Relaxed point defects in UCu4Al8 (I4/mmm)

Each is one defect in a periodic cell, named by the atoms that it adds and removes. Nearby atoms may have rearranged, and its site needn't be the most stable one. Unless it was free, the lattice is the bulk crystal's, which may come from another functional.

One interstitial H atom (Al16Cu8HU2, net moment 0.1 μB), relaxed in r2SCAN with the lattice free:
27
Lattice="0 0 -5.0802 4.3886 4.3886 7.6203 8.8292 -8.8292 0" pbc="T T T"
Al 8.82 -6.926 -2.571
Al 1.916 -0.022 -2.571
Al 8.828 -5.799 -0.031
Al 6.419 -4.432 -0.031
Al 8.839 -3.106 -0.03
Al 4.41 -2.422 -0.031
Al 3.043 -0.013 -0.031
Al 5.736 -0.003 -0.03
Cu 6.604 -2.238 1.24
Cu 2.19 2.178 1.239
Al 7.474 -4.47 2.51
Al 10.167 -4.46 2.509
Al 8.8 -2.051 2.509
Al 4.371 -1.368 2.51
Al 6.791 -0.042 2.509
Al 4.382 1.325 2.509
Cu 6.606 -2.236 3.78
Cu 11 -2.244 3.778
Cu 2.191 2.178 3.779
Cu 6.598 2.159 3.778
Al 11.295 -4.452 5.05
Al 4.39 2.453 5.05
U 8.799 -0.042 5.052
Cu 11.001 -2.244 6.321
Cu 6.598 2.159 6.321
H 8.799 -0.042 7.576
U 4.385 4.372 7.589
